Relaxed crystal structures

CsRbTe2 (Pmc21), relaxed in r2SCAN+rVV10:
{"group": "Pmc2_1", "cell": {"a": 4.934, "b": 5.97, "c": 11.255}, "sites": [["Cs", "2b", 0.5, 0.4235, 0.139], ["Rb", "2b", 0.5, 0.0852, 0.8672], ["Te", "2a", 0, 0.9071, 0.1045], ["Te", "2a", 0, 0.6299, 0.9021]]}

Cs6AgI5 (P-3m1), relaxed in r2SCAN+rVV10:
{"group": "P-3m1", "cell": {"a": 6.386, "c": 15.648}, "sites": [["Ag", "1a", 0, 0, 0], ["I", "1b", 0, 0, 0.5], ["I", "2d", "1/3", "2/3", 0.3322], ["I", "2d", "1/3", "2/3", 0.836], ["Cs", "2c", 0, 0, 0.2472], ["Cs", "2d", "1/3", "2/3", 0.0817], ["Cs", "2d", "1/3", "2/3", 0.5839]]}

Cs2Te2 (Cmmm), relaxed in r2SCAN+rVV10:
{"group": "Cmmm", "cell": {"a": 7.457, "b": 9.716, "c": 4.881}, "sites": [["Cs", "4j", 0, 0.275, 0.5], ["Te", "4g", 0.1869, 0, 0]]}

Cs2Te2 (Cmce), relaxed in r2SCAN+rVV10:
{"group": "Cmce", "cell": {"a": 10.482, "b": 11.025, "c": 6.702}, "sites": [["Cs", "8e", 0.25, 0.3524, 0.25], ["Te", "8f", 0, 0.0907, 0.1476]]}

Cs2Te2 (Cmce), relaxed in r2SCAN+rVV10:
{"group": "Cmce", "cell": {"a": 20.622, "b": 11.282, "c": 6.287}, "sites": [["Cs", "8f", 0, 0.1398, 0.6702], ["Cs", "8e", 0.25, 0.3585, 0.25], ["Te", "16g", 0.1203, 0.0942, 0.1467]]}

Cs4Te3Se (P2/m), relaxed in r2SCAN+rVV10:
{"group": "P2/m", "cell": {"a": 11.427, "b": 9.826, "c": 6.022, "beta": 89.26}, "sites": [["Cs", "4o", 0.1332, 0.2388, 0.6712], ["Cs", "4o", 0.3574, 0.2475, 0.1638], ["Se", "2m", 0.0848, 0, 0.1187], ["Te", "2n", 0.0976, 0.5, 0.1382], ["Te", "2m", 0.403, 0, 0.6424], ["Te", "2n", 0.4008, 0.5, 0.6399]]}

Cs4Te3Se (Pbam), relaxed in r2SCAN+rVV10:
{"group": "Pbam", "cell": {"a": 11.397, "b": 6.005, "c": 19.638}, "sites": [["Cs", "8i", 0.1388, 0.6659, 0.1146], ["Cs", "8i", 0.1377, 0.6665, 0.3717], ["Se", "4g", 0.084, 0.1228, 0], ["Te", "8i", 0.0987, 0.1392, 0.2433], ["Te", "4h", 0.0987, 0.1392, 0.5]]}

Cs4Te3Se (Cmmm), relaxed in r2SCAN+rVV10:
{"group": "Cmmm", "cell": {"a": 7.401, "b": 9.535, "c": 19.222}, "sites": [["Cs", "8n", 0, 0.2758, 0.1148], ["Cs", "8n", 0, 0.2754, 0.3718], ["Se", "4g", 0.1631, 0, 0], ["Te", "8o", 0.1882, 0, 0.2437], ["Te", "4h", 0.1881, 0, 0.5]]}
